Relaxed structures from a DFT study of ZnEt2 adsorbed on bare monoclinic HfO2(001)

They can include metastable forms and reference structures, such as a clean host or a free molecule. Learned potentials proposed many of the starting structures, and made any amorphous part.

A slab (C4H10Hf32O64Zn), relaxed in r2SCAN+rVV10 with the first 24 atoms held:
111
Lattice="10.179 0 0 0 10.3684 0 0 0 34" pbc="T T F"
O 4.043 3.686 5
O 9.132 3.686 5
O 4.043 8.87 5
O 9.132 8.87 5
O 1.29 1.035 5.263
O 6.38 1.035 5.263
O 1.29 6.219 5.263
O 6.38 6.219 5.263
Hf 2.806 4.949 5.895
Hf 7.896 4.949 5.895
Hf 2.806 10.133 5.895
Hf 7.896 10.133 5.895
Hf 0.106 2.399 6.099
Hf 5.196 2.399 6.099
Hf 0.106 7.583 6.099
Hf 5.196 7.583 6.099
O 1.55 3.67 6.667
O 6.64 3.67 6.667
O 1.55 8.854 6.667
O 6.64 8.854 6.667
O 3.633 1.3 6.998
O 8.723 1.3 6.998
O 3.633 6.484 6.998
O 8.723 6.484 6.998
O 3.93 3.969 7.591
O 9.018 3.967 7.592
O 3.925 9.149 7.593
O 9.012 9.152 7.592
O 0.872 1.606 7.986
O 5.961 1.605 7.989
O 0.866 6.795 7.996
O 5.956 6.794 7.998
Hf 2.466 2.818 8.467
Hf 7.555 2.818 8.47
Hf 2.465 8 8.475
Hf 7.55 8.003 8.472
Hf 4.746 0.235 8.814
Hf 9.83 0.242 8.812
Hf 4.745 5.42 8.825
Hf 9.834 5.422 8.82
O 1.247 4.205 9.263
O 6.343 4.207 9.271
O 1.23 9.367 9.282
O 6.318 9.361 9.293
O 3.194 1.315 9.723
O 8.285 1.325 9.724
O 3.186 6.495 9.735
O 8.274 6.507 9.741
O 3.607 3.863 10.194
O 8.701 3.872 10.204
O 3.573 9.023 10.213
O 8.663 9.041 10.206
O 0.46 1.002 10.635
O 5.546 0.991 10.641
O 0.441 6.178 10.673
O 5.532 6.17 10.689
Hf 2.059 4.965 11.103
Hf 7.149 4.957 11.111
Hf 2.045 10.14 11.099
Hf 7.123 10.131 11.121
Hf 4.344 2.383 11.453
Hf 9.442 2.389 11.459
Hf 4.282 7.526 11.509
Hf 9.375 7.548 11.471
O 0.925 3.515 11.879
O 6.001 3.516 11.871
O 0.777 8.798 11.928
O 5.861 8.789 11.953
O 2.846 1.252 12.334
O 7.946 1.251 12.336
O 2.806 6.39 12.372
O 7.905 6.412 12.38
O 3.264 3.871 12.933
O 8.324 3.916 12.948
O 3.118 9.096 12.909
O 8.204 9.096 12.911
O 0.153 1.529 13.266
O 5.239 1.529 13.262
O 0.064 6.757 13.31
O 5.131 6.752 13.367
Hf 1.699 2.72 13.759
Hf 6.76 2.761 13.765
Hf 6.61 8.01 13.832
Hf 1.512 8.057 13.801
Hf 4.003 0.222 14.018
Hf 9.057 0.252 14.019
Hf 8.993 5.494 14.124
Hf 3.963 5.345 14.178
O 0.535 4.167 14.51
O 5.662 4.189 14.544
O 0.354 9.382 14.703
O 5.469 9.373 14.726
O 2.756 1.429 14.945
O 2.607 6.798 14.922
O 7.73 6.785 14.947
O 7.854 1.5 14.953
Zn 1.491 5.358 15.869
H 3.814 3.45 16.004
H 8.634 4.323 16.027
H 4.894 6.001 16.223
C 3.329 4.371 16.339
H 9.576 6.894 16.495
C 10.011 5.945 16.826
C 4.35 5.355 16.943
C 8.921 4.873 16.958
H 2.698 3.999 17.158
H 7.98 5.256 17.356
H 5.152 4.845 17.48
H 9.265 4.039 17.574
H 3.852 6.066 17.604
H 0.196 6.168 17.835

A slab (C4H10Hf32O64Zn), relaxed in r2SCAN+rVV10 with the first 24 atoms held:
111
Lattice="10.179 0 0 0 10.3684 0 0 0 34" pbc="T T F"
O 4.043 3.686 5
O 9.132 3.686 5
O 4.043 8.87 5
O 9.132 8.87 5
O 1.29 1.035 5.263
O 6.38 1.035 5.263
O 1.29 6.219 5.263
O 6.38 6.219 5.263
Hf 2.806 4.949 5.895
Hf 7.896 4.949 5.895
Hf 2.806 10.133 5.895
Hf 7.896 10.133 5.895
Hf 0.106 2.399 6.099
Hf 5.196 2.399 6.099
Hf 0.106 7.583 6.099
Hf 5.196 7.583 6.099
O 1.55 3.67 6.667
O 6.64 3.67 6.667
O 1.55 8.854 6.667
O 6.64 8.854 6.667
O 3.633 1.3 6.998
O 8.723 1.3 6.998
O 3.633 6.484 6.998
O 8.723 6.484 6.998
O 3.929 3.967 7.59
O 9.018 3.969 7.593
O 9.015 9.149 7.593
O 3.923 9.152 7.592
O 0.871 1.604 7.991
O 5.961 1.606 7.986
O 0.866 6.794 7.998
O 5.957 6.794 7.995
Hf 2.467 2.817 8.468
Hf 7.554 2.819 8.469
Hf 2.461 8.003 8.47
Hf 7.554 8 8.476
Hf 4.74 0.243 8.813
Hf 9.836 0.233 8.815
Hf 4.744 5.421 8.82
Hf 9.834 5.421 8.825
O 1.253 4.206 9.269
O 6.333 4.2 9.27
O 1.229 9.36 9.293
O 6.321 9.371 9.281
O 3.195 1.325 9.723
O 8.284 1.314 9.724
O 3.186 6.509 9.739
O 8.276 6.495 9.735
O 3.611 3.872 10.2
O 8.692 3.862 10.199
O 3.575 9.044 10.205
O 8.666 9.022 10.214
O 0.452 0.985 10.645
O 5.553 1.008 10.636
O 0.441 6.167 10.69
O 5.532 6.181 10.669
Hf 2.056 4.95 11.109
Hf 7.149 4.97 11.106
Hf 2.033 10.127 11.121
Hf 7.137 10.142 11.099
Hf 4.354 2.393 11.46
Hf 9.426 2.378 11.454
Hf 9.378 7.527 11.512
Hf 4.286 7.552 11.466
O 0.906 3.509 11.865
O 6.002 3.537 11.901
O 5.872 8.794 11.919
O 0.784 8.778 11.958
O 2.863 1.244 12.332
O 7.927 1.255 12.34
O 2.818 6.408 12.374
O 7.894 6.399 12.372
O 3.23 3.906 12.93
O 8.342 3.875 12.941
O 3.122 9.088 12.916
O 8.216 9.097 12.908
O 0.145 1.522 13.262
O 5.241 1.543 13.271
O 5.157 6.754 13.303
O 0.046 6.751 13.373
Hf 1.671 2.749 13.758
Hf 6.777 2.737 13.782
Hf 1.531 7.999 13.842
Hf 6.614 8.051 13.792
Hf 9.088 0.223 14.027
Hf 3.974 0.251 14.015
Hf 3.913 5.485 14.094
Hf 9.058 5.338 14.188
O 0.585 4.182 14.535
O 5.583 4.173 14.556
O 0.382 9.366 14.72
O 5.464 9.389 14.682
O 7.839 1.437 14.947
O 2.763 1.491 14.946
O 7.69 6.79 14.925
O 2.663 6.755 14.952
Zn 6.575 5.384 15.911
H 8.919 3.424 16.003
H 9.986 6.015 16.194
C 8.443 4.357 16.313
H 4.04 5.544 16.615
H 4.714 8.003 16.724
C 9.469 5.342 16.911
C 5.013 5.865 17.038
H 7.792 4.016 17.129
H 0.114 4.832 17.414
C 4.869 7.299 17.543
H 8.979 6.033 17.598
H 5.117 5.173 17.885
H 5.774 7.62 18.066
H 4.031 7.415 18.237
